Relaxed structures: P63/mmc Ti3Al(0001) on P-3m1 CaO2H2(0001)

3 cells of Ti3Al(0001) on 7 of CaO2H2(0001), with [1-100] along [5-4-10]; the film is strained by −4.9% and −4.9% in the plane and +2.5% along its normal. The learned potential PET-MAD placed the film on the substrate, for up to three pairs of terminations. DFT then relaxed up to 6 Å on each side of the interface, with the rest of the substrate held and the rest of the film rigid, and the same atoms of each slab alone.

The interface (15 Al, 28 Ca, 56 H, 56 O and 45 Ti atoms), relaxed in r2SCAN+rVV10:
200
Lattice="-1.7863 9.2819 0 -7.1452 -6.1879 0 0 0 43.2" pbc="T T F"
H -7.137 -2.073 6.623
H -3.564 -2.073 6.623
H -5.351 1.021 6.623
H -1.778 1.021 6.623
H -7.137 4.114 6.623
H -3.564 4.114 6.623
H -1.778 7.208 6.623
O -7.141 -2.071 7.581
O -3.569 -2.071 7.581
O -5.355 1.023 7.581
O -1.782 1.023 7.581
O -7.141 4.117 7.581
O -3.569 4.117 7.581
O -1.782 7.21 7.581
Ca -5.354 -3.103 8.714
Ca -7.14 -0.009 8.714
Ca -3.567 -0.009 8.714
Ca -8.926 3.085 8.714
Ca -5.354 3.085 8.714
Ca -1.781 3.085 8.714
Ca -3.567 6.179 8.714
O -7.14 -4.133 9.864
O -5.354 -1.039 9.864
O -1.781 -1.039 9.864
O -7.14 2.055 9.864
O -3.567 2.055 9.864
O -5.354 5.149 9.864
O -1.781 5.149 9.864
H -7.145 -4.136 10.826
H -5.359 -1.042 10.826
H -1.786 -1.042 10.826
H -7.145 2.052 10.826
H -3.573 2.052 10.826
H -5.359 5.146 10.826
H -1.786 5.146 10.826
H -7.147 -2.063 11.405
H -3.575 -2.063 11.405
H -5.361 1.031 11.405
H -1.788 1.031 11.405
H -7.147 4.125 11.405
H -3.575 4.125 11.405
H -1.788 7.219 11.405
O -7.145 -2.063 12.367
O -3.573 -2.063 12.367
O -5.359 1.031 12.367
O -1.786 1.031 12.367
O -7.145 4.125 12.367
O -3.573 4.125 12.367
O -1.786 7.219 12.367
Ca -5.359 -3.094 13.516
Ca -7.145 0 13.516
Ca -3.573 0 13.516
Ca 0 0 13.516
Ca -5.359 3.094 13.516
Ca -1.786 3.094 13.516
Ca -3.573 6.188 13.516
O -7.145 -4.125 14.665
O -5.359 -1.031 14.665
O -1.786 -1.031 14.665
O -7.145 2.063 14.665
O -3.573 2.063 14.665
O -5.359 5.157 14.665
O -1.786 5.157 14.665
H -7.145 -4.125 15.632
H -5.359 -1.031 15.632
H -1.786 -1.031 15.632
H -7.145 2.063 15.632
H -3.573 2.063 15.632
H -5.359 5.157 15.632
H -1.786 5.157 15.632
H -7.145 -2.063 16.129
H -3.573 -2.063 16.129
H -5.359 1.031 16.129
H -1.786 1.031 16.129
H -7.145 4.125 16.129
H -3.573 4.125 16.129
H -1.786 7.219 16.129
O -7.145 -2.063 17.096
O -3.573 -2.063 17.096
O -5.359 1.031 17.096
O -1.786 1.031 17.096
O -7.145 4.125 17.096
O -3.573 4.125 17.096
O -1.786 7.219 17.096
Ca -5.359 -3.094 18.245
Ca -7.145 0 18.245
Ca -3.573 0 18.245
Ca 0 0 18.245
Ca -5.359 3.094 18.245
Ca -1.786 3.094 18.245
Ca -3.573 6.188 18.245
O -7.145 -4.125 19.394
O -5.359 -1.031 19.394
O -1.786 -1.031 19.394
O -7.145 2.063 19.394
O -3.573 2.063 19.394
O -5.359 5.157 19.394
O -1.786 5.157 19.394
H -5.522 -1.221 20.327
H -3.73 1.968 20.341
H -7.012 2.094 20.348
H -1.889 5.259 20.347
H -7.2 -4.051 20.353
H -1.674 -1.018 20.351
H -5.39 5.101 20.354
H -7.271 4.168 20.735
H -3.388 3.892 20.834
H -1.586 7.373 20.874
H -7.371 -1.874 20.957
H -3.531 -1.654 20.967
H -5.258 0.631 21.037
H -2.026 1.099 21.099
O -7.141 4.162 21.69
O -3.474 4.068 21.777
O -1.75 7.287 21.82
O -7.122 -1.963 21.884
O -3.534 -1.839 21.913
O -5.283 0.956 21.944
O -1.889 1.079 22.053
Ca -5.383 3.118 22.817
Ca -3.556 6.158 22.755
Ca -5.292 -3.079 22.851
Ca -7.108 -6.095 22.99
Ca -7.158 0.076 23.141
Ca -1.741 3.168 23.166
Ca -3.583 0.053 23.273
O -5.288 5.156 23.828
O -7.01 -4.024 23.969
O -7.109 2.189 23.954
O -1.881 5.295 24.034
O -3.715 2.182 24.45
O -5.304 -1.112 24.471
O -1.718 -0.837 24.458
H -5.29 5.215 24.804
H -6.977 -4.094 24.944
H -7.04 2.255 24.927
H -3.877 3.076 24.895
H -3.183 7.6 24.871
H -5.961 -1.71 24.952
H -1.907 5.353 25.02
Ti -4.813 -0.852 26.48
Ti -1.981 -0.373 26.451
Ti -3.768 1.707 26.466
Al -6.5 1.221 27.13
Al -1.111 2.241 27.111
Al -4.693 6.366 27.085
Ti -5.508 3.729 27.227
Ti -5.563 -3.366 27.263
Ti -7.35 -1.348 27.259
Ti -8.306 3.265 27.265
Ti -2.952 4.235 27.254
Ti -2.069 6.965 27.305
Ti -3.199 -1.367 29.371
Ti -5.002 0.727 29.397
Ti -2.299 1.24 29.385
Ti -6.787 -4.393 29.518
Al -5.854 -1.834 29.487
Ti -7.672 0.244 29.515
Ti -6.803 2.758 29.518
Al -4.093 3.252 29.506
Ti -1.395 3.788 29.506
Ti -5.845 5.352 29.499
Ti -3.232 5.844 29.516
Al -2.349 8.472 29.515
Ti -5.59 -3.38 31.85
Al -6.481 1.234 31.849
Ti -3.804 1.776 31.85
Al -1.122 2.265 31.849
Al -4.694 6.39 31.849
Ti -2.017 6.933 31.85
Ti -7.35 -1.358 31.851
Ti -4.718 -0.843 31.85
Ti -1.991 -0.327 31.851
Ti -8.29 3.283 31.85
Ti -5.564 3.798 31.851
Ti -2.931 4.314 31.85
Ti -6.8 -4.433 34.233
Al -5.887 -1.862 34.2
Ti -3.204 -1.368 34.234
Ti -7.656 0.215 34.232
Ti -5.014 0.723 34.233
Ti -2.297 1.246 34.232
Ti -6.777 2.757 34.234
Al -4.1 3.294 34.2
Ti -1.418 3.788 34.234
Ti -5.87 5.371 34.232
Ti -3.227 5.88 34.233
Al -2.314 8.451 34.2
Ti -5.599 -3.348 36.541
Ti -7.31 -1.369 36.542
Ti -4.742 -0.872 36.543
Ti -1.951 -0.338 36.542
Ti -3.813 1.809 36.541
Ti -8.314 3.253 36.543
Ti -5.523 3.787 36.542
Ti -2.955 4.284 36.543
Ti -2.027 6.965 36.541
Al -6.48 1.232 36.654
Al -1.121 2.263 36.654
Al -4.693 6.388 36.654

The strained slab of P63/mmc Ti3Al(0001) alone (15 Al and 45 Ti atoms), relaxed in r2SCAN+rVV10:
60
Lattice="-1.7863 9.2819 0 -7.1452 -6.1879 0 0 0 23.04" pbc="T T F"
Al -6.454 1.236 6.695
Al -1.095 2.268 6.695
Al -4.668 6.393 6.696
Ti -7.322 -1.35 6.815
Ti -1.963 -0.319 6.814
Ti -5.536 3.807 6.815
Ti -5.566 -3.353 6.86
Ti -4.706 -0.866 6.862
Ti -3.779 1.804 6.86
Ti -8.279 3.26 6.862
Ti -2.92 4.291 6.861
Ti -1.993 6.96 6.86
Ti -6.794 -4.422 9.139
Ti -3.188 -1.371 9.123
Ti -7.633 0.231 9.122
Ti -5.007 0.735 9.139
Ti -2.274 1.262 9.122
Ti -6.76 2.754 9.123
Ti -1.402 3.786 9.123
Ti -5.847 5.387 9.122
Ti -3.221 5.891 9.139
Al -5.875 -1.853 9.164
Al -4.089 3.304 9.164
Al -2.303 8.46 9.164
Ti -5.575 -3.374 11.517
Ti -7.335 -1.352 11.518
Ti -4.703 -0.837 11.517
Ti -1.976 -0.321 11.518
Al -6.466 1.24 11.516
Ti -3.789 1.782 11.517
Al -1.107 2.271 11.516
Ti -8.275 3.289 11.517
Ti -5.549 3.804 11.518
Ti -2.916 4.32 11.517
Al -4.679 6.396 11.516
Ti -2.002 6.939 11.517
Ti -6.785 -4.427 13.899
Al -5.872 -1.856 13.867
Ti -3.189 -1.362 13.901
Ti -7.641 0.221 13.899
Ti -4.999 0.73 13.899
Ti -2.282 1.252 13.899
Ti -6.762 2.763 13.901
Al -4.085 3.3 13.867
Ti -1.403 3.795 13.901
Ti -5.855 5.377 13.899
Ti -3.212 5.886 13.899
Al -2.299 8.457 13.867
Ti -5.585 -3.342 16.208
Ti -7.295 -1.363 16.209
Ti -4.727 -0.866 16.21
Ti -1.936 -0.332 16.209
Ti -3.798 1.815 16.208
Ti -8.299 3.259 16.21
Ti -5.509 3.793 16.209
Ti -2.94 4.291 16.21
Ti -2.012 6.972 16.208
Al -6.465 1.238 16.321
Al -1.106 2.269 16.321
Al -4.678 6.394 16.321
